Relaxed structures: Pnnm CuSe2(010) on Fm-3m BaF2(111)

6 cells of CuSe2(010) on 7 of BaF2(111), with [001] along [1-21]; the film is strained by +1.4% and +0.9% in the plane and −1.3% along its normal. The learned potential PET-MAD placed the film on the substrate, for up to three pairs of terminations. DFT then relaxed up to 6 Å on each side of the interface, with the rest of the substrate held and the rest of the film rigid, and the same atoms of each slab alone.

The interface (42 Ba, 24 Cu, 84 F and 48 Se atoms), relaxed in r2SCAN+rVV10:
198
Lattice="0 7.5386 0 -15.2334 -3.7693 0 0 0 46.08" pbc="T T F"
F -13.057 -0.002 6.787
F -8.704 -0.002 6.787
F -4.352 -0.002 6.787
F -10.881 3.768 6.787
F -6.528 3.768 6.787
F -2.176 3.768 6.787
F 0 7.537 6.787
Ba -13.06 -2.518 7.612
Ba -10.884 1.251 7.612
Ba -6.532 1.251 7.612
Ba -2.179 1.251 7.612
Ba -8.708 5.02 7.612
Ba -4.355 5.02 7.612
Ba -0.003 5.02 7.612
F -10.882 -1.26 8.519
F -6.529 -1.26 8.519
F -13.058 2.509 8.519
F -8.706 2.509 8.519
F -4.353 2.509 8.519
F -0.001 2.509 8.519
F -2.177 6.278 8.519
F -13.056 -2.511 10.256
F -10.88 1.258 10.256
F -6.528 1.258 10.256
F -2.175 1.258 10.256
F -8.704 5.028 10.256
F -4.352 5.027 10.256
F 0.001 5.027 10.256
Ba -10.886 -1.257 11.166
Ba -6.533 -1.257 11.166
Ba -13.062 2.512 11.166
Ba -8.709 2.512 11.166
Ba -4.357 2.512 11.166
Ba -0.005 2.512 11.166
Ba -2.181 6.282 11.166
F -13.057 0 12.067
F -8.705 0 12.067
F -4.352 0 12.067
F 0 0 12.067
F -10.881 3.769 12.067
F -6.529 3.769 12.067
F -2.176 3.769 12.067
F -10.881 -1.256 13.844
F -6.529 -1.256 13.844
F -13.057 2.513 13.844
F -8.705 2.513 13.844
F -4.352 2.513 13.844
F 0 2.513 13.844
F -2.176 6.282 13.844
Ba -13.057 0 14.732
Ba -8.705 0 14.732
Ba -4.352 0 14.732
Ba 0 0 14.732
Ba -10.881 3.769 14.732
Ba -6.529 3.769 14.732
Ba -2.176 3.769 14.732
F -13.057 -2.513 15.62
F -10.881 1.256 15.62
F -6.529 1.256 15.62
F -2.176 1.256 15.62
F -8.705 5.026 15.62
F -4.352 5.026 15.62
F 0 5.026 15.62
F -13.057 0 17.397
F -8.705 0 17.397
F -4.352 0 17.397
F 0 0 17.397
F -10.881 3.769 17.397
F -6.529 3.769 17.397
F -2.176 3.769 17.397
Ba -13.057 -2.513 18.286
Ba -10.881 1.256 18.286
Ba -6.529 1.256 18.286
Ba -2.176 1.256 18.286
Ba -8.705 5.026 18.286
Ba -4.352 5.026 18.286
Ba 0 5.026 18.286
F -10.881 -1.256 19.174
F -6.529 -1.256 19.174
F -13.057 2.513 19.174
F -8.705 2.513 19.174
F -4.352 2.513 19.174
F 0 2.513 19.174
F -2.176 6.282 19.174
F -13.057 -2.513 20.951
F -10.881 1.256 20.951
F -6.529 1.256 20.951
F -2.176 1.256 20.951
F -8.705 5.026 20.951
F -4.352 5.026 20.951
F 0 5.026 20.951
Ba -10.881 -1.261 21.842
Ba -6.528 -1.262 21.84
Ba -13.056 2.512 21.834
Ba -8.703 2.516 21.847
Ba -0.002 2.511 21.849
Ba -2.177 6.279 21.835
Ba -4.353 2.515 21.855
F -13.052 -0.001 22.74
F -8.697 0.001 22.752
F -4.354 0 22.767
F -10.884 3.761 22.767
F -6.53 3.769 22.774
F -2.177 3.77 22.757
F -0.007 7.531 22.763
F -10.868 -1.259 24.483
F -6.521 -1.287 24.494
F -13.065 2.483 24.476
F -8.701 2.524 24.502
F 0.001 2.542 24.492
F -4.352 2.551 24.515
F -2.186 6.238 24.485
Ba -13.035 0.007 25.371
Ba -8.694 0.005 25.373
Ba -4.353 -0.011 25.386
Ba -10.903 3.748 25.402
Ba -6.533 3.773 25.428
Ba -2.156 3.779 25.406
Ba -0.014 7.508 25.383
F -13.104 -2.534 26.078
F -6.482 1.235 26.149
F -2.163 1.233 26.061
F -10.826 1.234 26.243
F -8.789 5.023 26.253
F -15.19 1.242 26.352
F -4.381 5.028 26.394
Se -7.653 -1.08 28.632
Se -12.82 2.726 28.582
Se -2.604 6.455 28.573
Se -12.783 -1.031 28.711
Se -7.781 2.74 28.65
Se -2.692 2.748 28.714
Cu -14.155 -2.937 29.511
Cu -9.076 0.813 29.484
Cu -3.981 0.8 29.5
Cu -14.208 0.861 29.464
Cu -9.117 4.625 29.501
Cu -4.073 4.638 29.465
Se -10.758 2.72 29.757
Se -5.676 2.716 29.757
Se -0.583 2.734 29.809
Se -0.597 6.507 29.822
Se -10.726 -1.026 29.876
Se -5.657 -1.027 29.887
Se -13.208 -2.936 31.786
Se -13.216 0.848 31.768
Se -8.133 0.839 31.774
Se -3.05 0.831 31.782
Se -8.133 4.607 31.784
Se -3.058 4.614 31.772
Cu -11.625 -1.038 32.419
Cu -6.553 -1.044 32.424
Cu -11.628 2.723 32.41
Cu -6.543 2.726 32.404
Cu -1.464 2.73 32.408
Cu -1.477 6.49 32.418
Se -15.147 -2.926 33.099
Se -15.137 0.855 33.099
Se -10.064 0.858 33.098
Se -4.989 0.851 33.098
Se -10.065 4.61 33.101
Se -4.98 4.614 33.101
Se -12.608 -1.042 34.82
Se -7.53 -1.042 34.82
Se -12.608 2.727 34.82
Se -7.53 2.727 34.82
Se -2.452 2.727 34.82
Se -2.452 6.497 34.82
Cu -14.182 -2.922 35.552
Cu -14.182 0.848 35.552
Cu -9.104 0.848 35.552
Cu -4.027 0.848 35.552
Cu -9.104 4.617 35.552
Cu -4.027 4.617 35.552
Se -10.69 -1.037 36.166
Se -5.612 -1.037 36.166
Se -10.69 2.732 36.166
Se -5.612 2.732 36.166
Se -0.534 2.732 36.166
Se -0.534 6.501 36.166
Se -13.329 -2.924 38.073
Se -13.329 0.845 38.073
Se -8.251 0.845 38.073
Se -3.173 0.845 38.073
Se -8.251 4.614 38.073
Se -3.173 4.614 38.073
Cu -11.633 -1.039 38.419
Cu -6.555 -1.039 38.419
Cu -11.633 2.73 38.419
Cu -6.555 2.73 38.419
Cu -1.477 2.73 38.419
Cu -1.477 6.5 38.419
Se -10.261 0.846 39.319
Se -5.183 0.846 39.319
Se -0.105 0.846 39.319
Se -10.261 4.616 39.319
Se -5.183 4.616 39.319
Se -0.105 4.616 39.319

The strained slab of Pnnm CuSe2(010) alone (24 Cu and 48 Se atoms), relaxed in r2SCAN+rVV10:
72
Lattice="0 7.5386 0 -15.2334 -3.7693 0 0 0 24" pbc="T T F"
Se -12.783 -1.043 6.654
Se -7.706 -1.044 6.654
Se -12.783 2.726 6.654
Se -7.705 2.726 6.654
Se -2.628 2.726 6.653
Se -2.627 6.496 6.653
Cu -14.156 -2.929 7.54
Cu -14.156 0.84 7.54
Cu -9.077 0.839 7.54
Cu -4 0.84 7.539
Cu -9.077 4.609 7.54
Cu -3.999 4.61 7.54
Se -10.737 -1.049 7.851
Se -5.659 -1.048 7.851
Se -10.736 2.721 7.851
Se -5.659 2.722 7.851
Se -0.582 2.722 7.851
Se -0.581 6.491 7.851
Se -13.192 -2.935 9.811
Se -13.191 0.835 9.81
Se -8.114 0.834 9.811
Se -3.035 0.835 9.809
Se -8.113 4.604 9.811
Se -3.036 4.604 9.81
Cu -11.609 -1.048 10.441
Cu -6.531 -1.048 10.441
Cu -11.609 2.721 10.44
Cu -6.531 2.721 10.441
Cu -1.454 2.721 10.44
Cu -1.454 6.491 10.441
Se -15.124 -2.925 11.129
Se -15.123 0.844 11.128
Se -10.046 0.844 11.129
Se -4.967 0.844 11.128
Se -10.045 4.613 11.129
Se -4.968 4.613 11.128
Se -12.584 -1.049 12.843
Se -7.506 -1.049 12.843
Se -12.584 2.72 12.843
Se -7.506 2.72 12.843
Se -2.428 2.72 12.843
Se -2.428 6.49 12.843
Cu -14.158 -2.929 13.575
Cu -14.158 0.841 13.575
Cu -9.081 0.841 13.575
Cu -4.003 0.841 13.575
Cu -9.081 4.61 13.575
Cu -4.003 4.61 13.575
Se -10.666 -1.044 14.189
Se -5.588 -1.044 14.189
Se -10.666 2.725 14.189
Se -5.588 2.725 14.189
Se -0.51 2.725 14.189
Se -0.51 6.494 14.189
Se -13.305 -2.931 16.096
Se -13.305 0.838 16.096
Se -8.227 0.838 16.096
Se -3.149 0.838 16.096
Se -8.227 4.607 16.096
Se -3.149 4.607 16.096
Cu -11.609 -1.046 16.442
Cu -6.531 -1.046 16.442
Cu -11.609 2.723 16.442
Cu -6.531 2.723 16.442
Cu -1.453 2.723 16.442
Cu -1.453 6.493 16.442
Se -10.237 0.839 17.342
Se -5.159 0.839 17.342
Se -0.081 0.839 17.342
Se -10.237 4.609 17.342
Se -5.159 4.609 17.342
Se -0.081 4.609 17.342
